Relaxed surfaces of Ba3GeO (Pnma)

Miller indices refer to the conventional cell with roughly a = 7.7 Å, b = 10.8 Å, c = 7.6 Å. A slab's termination, or an adsorbate's site, needn't be the most stable one. Unless it was free, the lattice is the bulk crystal's, which may come from another functional.

A (111) slab (36 Ba, 12 Ge and 12 O atoms), relaxed in r2SCAN+rVV10 with the first 29 atoms held:
60
Lattice="10.6714 0 0 5.2871 11.9608 0 0 0 30.8642" pbc="T T F"
Ge 7.97 8.499 12.21
Ge 13.202 8.452 12.304
Ba 4.967 2.287 12.675
Ba 10.388 10.436 13.414
Ba 2.766 5.343 13.453
O 5.433 4.821 13.591
O 10.769 4.821 13.591
Ba 8.1 4.298 13.729
Ba 5.765 11.166 13.768
Ba 5.898 7.354 14.507
Ge 8.335 1.189 14.878
Ge 2.896 1.142 14.972
Ba 10.462 7.007 15.204
Ba 13.438 9.407 15.479
Ba 11.149 3.269 15.794
O 5.433 9.611 15.979
O 10.769 9.611 15.979
Ba 5.101 3.992 16.164
Ba 8.1 9.816 16.479
Ba 5.788 0.254 16.753
Ge 13.354 6.119 16.985
Ge 7.915 6.072 17.079
Ba 15.639 11.868 17.45
Ba 8.15 2.963 18.228
Ba 5.101 8.056 18.189
O 5.481 2.441 18.366
O 10.817 2.441 18.366
Ba 2.812 1.918 18.504
Ba 11.149 8.786 18.543
Ba 10.725 4.315 8.325
Ba 7.832 7.106 8.66
Ba 13.604 6.689 8.865
Ba 5.631 1.919 8.955
O 10.767 6.792 8.978
O 5.404 7.282 9.152
Ba 10.946 9.478 9.767
Ge 2.907 3.599 10.149
Ge 8.183 3.661 10.24
Ba 5.138 9.438 10.451
Ba 2.631 0.032 10.551
O 5.379 0.127 10.911
Ba 5.675 5.614 11.091
O 0.168 0.006 11.365
Ba 8.156 0.297 11.528
Ba 10.398 6.33 11.483
Ba 11.008 2.567 12.005
Ba 11.141 4.971 19.099
Ge 8.154 10.719 19.547
Ge 13.587 10.732 19.674
Ba 5.315 4.784 20.214
Ba 8.25 7.184 20.352
Ba 5.83 0.955 20.709
O 10.86 6.983 20.738
O 5.383 7.477 20.664
Ba 10.61 1.618 20.92
Ba 13.355 7.408 21.188
Ge 8.245 3.823 21.339
Ge 2.48 3.82 21.434
Ba 5.674 9.771 21.445
Ba 10.602 5.385 22.786

A (212) slab (48 Ba, 16 Ge and 16 O atoms), relaxed in r2SCAN+rVV10 with the first 33 atoms held:
80
Lattice="10.6714 0 0 5.2871 22.0645 0 0 0 26.5042" pbc="T T F"
Ba 13.387 14.598 11.376
Ge 2.951 5.83 11.681
Ge 8.183 5.804 11.783
Ba 10.255 16.812 11.881
Ba 8.053 19.964 11.979
Ba 5.765 8.059 12.124
O 5.384 19.484 12.227
O 10.72 19.484 12.227
Ba 10.388 8.845 12.329
Ba 13.387 19.004 12.474
Ba 5.898 0.092 12.573
Ge 7.97 11.099 12.671
Ge 13.202 11.074 12.773
Ba 2.766 2.305 13.077
Ba 15.749 21.968 13.328
Ba 10.388 13.25 13.427
O 5.433 2.613 13.521
O 10.769 2.613 13.521
Ba 5.765 14.041 13.615
Ba 11.075 5.323 13.714
Ba 8.1 2.921 13.965
Ge 13.622 16.217 14.269
Ge 8.183 16.192 14.371
Ba 4.967 5.135 14.47
Ba 2.766 8.287 14.568
Ba 5.765 18.446 14.713
O 5.433 7.807 14.815
O 10.769 7.807 14.815
Ba 10.388 19.232 14.918
Ba 8.1 7.327 15.063
Ba 5.898 10.479 15.161
Ge 7.97 21.486 15.259
Ge 13.202 21.461 15.361
Ba 8.342 3.437 8.036
Ba 5.219 1.345 8.182
Ba 10.948 15.685 8.382
O 5.531 3.795 8.504
Ba 5.566 6.384 8.644
Ba 2.461 3.805 8.719
O 10.626 4.046 8.738
Ba 7.995 9.443 9.348
Ba 10.437 6.44 9.47
Ge 8.335 17.51 9.464
Ba 10.911 19.763 9.534
Ba 5.017 20.392 9.54
Ge 13.262 17.5 9.635
O 5.446 8.901 9.732
O 10.642 9.152 9.818
Ge 7.895 0.659 10.024
Ba 2.764 8.761 9.961
Ba 10.988 11.751 10.046
Ge 2.739 0.763 10.199
Ba 7.912 14.223 10.257
Ba 5.16 11.638 10.747
O 10.668 14.297 10.655
Ba 10.4 2.65 10.894
Ba 5.547 16.946 11.035
Ba 5.743 3.622 11.113
O 5.436 14.198 11.149
Ba 13.419 12.697 15.814
O 10.685 12.98 15.894
Ba 10.605 10.315 16.02
Ba 5.227 1.716 16.206
Ba 10.996 2.56 16.261
Ge 2.581 4.761 16.348
Ba 10.992 15.62 16.256
O 5.484 13.079 16.455
Ge 8.038 4.574 16.582
Ba 8.237 13.064 16.794
Ba 5.236 15.64 16.955
O 10.739 17.999 17.138
Ba 13.16 18.668 17.228
O 5.512 18.479 17.255
Ba 11.042 6.906 17.408
Ge 2.948 9.761 17.421
Ba 5.466 20.915 17.408
Ba 5.247 7.256 17.501
Ge 7.795 9.742 17.575
Ba 8.319 18.23 17.657
Ba 5.235 11.566 18.69
